Relaxed point defects in Sr3SnO (P63/mmc)

Each is one defect in a periodic cell, named by the atoms that it adds and removes. Nearby atoms may have rearranged, and its site needn't be the most stable one. Unless it was free, the lattice is the bulk crystal's, which may come from another functional.

One interstitial H atom (HO10Sn10Sr30, charge +1), relaxed in r2SCAN:
51
Lattice="3.643 -6.3099 6.0806 10.9291 6.3099 0 0 12.6199 6.0806" pbc="T T T"
Sr 1.755 -1.045 1.494
Sn 3.617 2.102 1.549
Sr 5.422 5.31 1.511
Sr 9.177 5.262 1.497
Sr 10.927 8.315 1.513
O 7.28 0.001 3.04
O 10.933 6.246 3.024
O 3.664 6.322 3.029
H 10.927 8.919 4.169
Sr 1.811 0.915 4.538
Sr 9.052 0.999 4.543
Sr 9.139 7.228 4.534
Sr 1.951 7.385 4.545
Sr 8.981 13.703 4.55
Sn 3.637 -2.115 4.567
Sr 7.279 -2.036 4.557
Sr 5.537 1.021 4.564
Sn 7.295 4.198 4.552
Sr 10.935 4.24 4.553
Sr 3.705 4.29 4.554
Sr 5.425 7.336 4.553
Sn 3.641 10.532 4.558
Sr 7.231 10.605 4.566
Sn 10.928 10.716 4.592
O 7.3 0.006 6.075
O 3.661 6.31 6.074
O 10.93 6.312 6.066
O 7.262 12.632 6.078
Sn 10.939 14.666 7.534
Sr 5.546 -0.983 7.578
Sr 7.316 2.047 7.584
Sn 3.636 2.092 7.589
Sn 10.973 2.099 7.621
Sr 5.422 5.307 7.598
Sr 9.171 5.298 7.6
Sr 12.67 5.314 7.583
Sr 3.668 8.346 7.602
Sr 10.906 8.343 7.597
Sn 7.308 8.415 7.569
Sr 5.507 11.623 7.611
Sr 9.016 11.609 7.614
Sr 12.841 11.611 7.618
Sr 7.258 14.659 7.606
O 3.655 6.312 9.117
O 10.912 6.328 9.113
Sr 3.66 4.268 10.62
Sr 5.403 7.318 10.641
Sr 9.141 7.333 10.641
Sn 10.91 10.524 10.642
Sr 12.819 13.618 10.64
O 3.644 6.299 12.154

One interstitial H atom (HO10Sn10Sr30, charge -1), relaxed in r2SCAN:
51
Lattice="3.643 -6.3099 6.0806 10.9291 6.3099 0 0 12.6199 6.0806" pbc="T T T"
Sr 1.746 -1.009 1.502
Sn 3.644 2.097 1.503
H 7.284 4.211 1.513
Sr 5.419 5.29 1.508
Sr 9.158 5.294 1.509
Sr 10.918 8.337 1.509
O 10.952 6.316 3.042
O 3.623 6.306 3.054
Sn 3.634 -2.099 4.548
Sr 7.308 -2.031 4.538
Sr 1.764 1.008 4.541
Sr 9.038 1 4.539
Sr 1.884 7.324 4.55
Sn 10.923 10.518 4.528
Sr 7.287 10.574 4.541
Sr 9.035 13.643 4.525
Sr 5.541 1.023 4.561
Sr 3.656 4.273 4.561
Sr 10.921 4.272 4.553
Sr 5.405 7.306 4.56
Sr 9.171 7.303 4.555
Sn 3.637 10.526 4.567
Sn 7.281 4.211 4.771
O 7.277 12.598 6.037
O 7.27 0.002 6.06
O 3.645 6.312 6.072
O 10.933 6.302 6.065
Sr 5.536 -1.009 7.594
Sr 7.29 2.029 7.606
Sn 3.648 2.079 7.587
Sn 10.947 2.094 7.596
Sr 5.405 5.29 7.607
Sr 9.16 5.294 7.604
Sr 12.686 5.301 7.584
Sr 3.646 8.346 7.583
Sn 7.275 8.407 7.585
Sr 10.921 8.355 7.571
Sr 5.532 11.619 7.587
Sr 9.041 11.613 7.569
Sr 12.804 11.602 7.58
Sr 7.287 14.669 7.578
Sn 10.941 14.733 7.57
O 3.636 6.32 9.109
O 10.935 6.31 9.103
O 7.281 12.602 9.114
Sn 10.922 10.528 10.401
Sr 3.63 4.283 10.623
Sr 5.406 7.327 10.622
Sr 9.182 7.33 10.615
Sr 12.806 13.621 10.615
O 3.662 6.328 12.13

One interstitial H atom (HO10Sn10Sr30, atomic moments summing to 0.4 μB), relaxed in r2SCAN:
51
Lattice="3.643 -6.3099 6.0806 10.9291 6.3099 0 0 12.6199 6.0806" pbc="T T T"
Sr 1.762 -1.014 1.522
Sn 3.647 2.093 1.52
Sr 5.383 5.292 1.513
Sr 9.169 5.276 1.533
Sr 10.921 8.316 1.515
O 3.619 6.312 3.033
O 10.929 6.294 3.046
H 10.921 12.417 3.178
Sr 3.675 4.273 4.546
Sr 1.835 7.276 4.535
Sr 5.379 7.338 4.547
Sn 3.635 -2.109 4.578
Sr 7.281 -2.045 4.587
Sr 1.759 1.005 4.568
Sr 5.525 1.007 4.557
Sr 9.041 1.004 4.558
Sn 7.288 4.206 4.56
Sr 10.958 4.26 4.582
Sr 9.17 7.288 4.575
Sn 3.635 10.514 4.564
Sr 7.273 10.561 4.579
Sr 9.102 13.576 4.553
Sn 10.919 10.418 4.669
O 7.278 0 6.084
O 3.642 6.322 6.066
O 10.941 6.279 6.102
O 7.29 12.598 6.089
O 10.93 18.918 6.081
Sn 3.655 2.188 7.499
Sr 5.475 -0.988 7.633
Sr 7.278 2.039 7.594
Sn 10.939 2.086 7.602
Sr 5.41 5.314 7.591
Sr 9.196 5.263 7.617
Sr 12.739 5.318 7.638
Sr 3.62 8.339 7.585
Sr 10.917 8.314 7.64
Sn 7.296 8.395 7.602
Sr 5.527 11.599 7.619
Sr 9.046 11.593 7.623
Sr 12.823 11.595 7.598
Sr 7.287 14.642 7.593
Sn 10.937 14.698 7.587
O 3.647 6.308 9.119
O 10.955 6.284 9.141
O 7.287 12.608 9.128
Sr 3.656 4.271 10.642
Sr 5.406 7.316 10.629
Sn 10.926 10.503 10.647
Sr 12.809 13.605 10.638
Sr 9.183 7.305 10.66
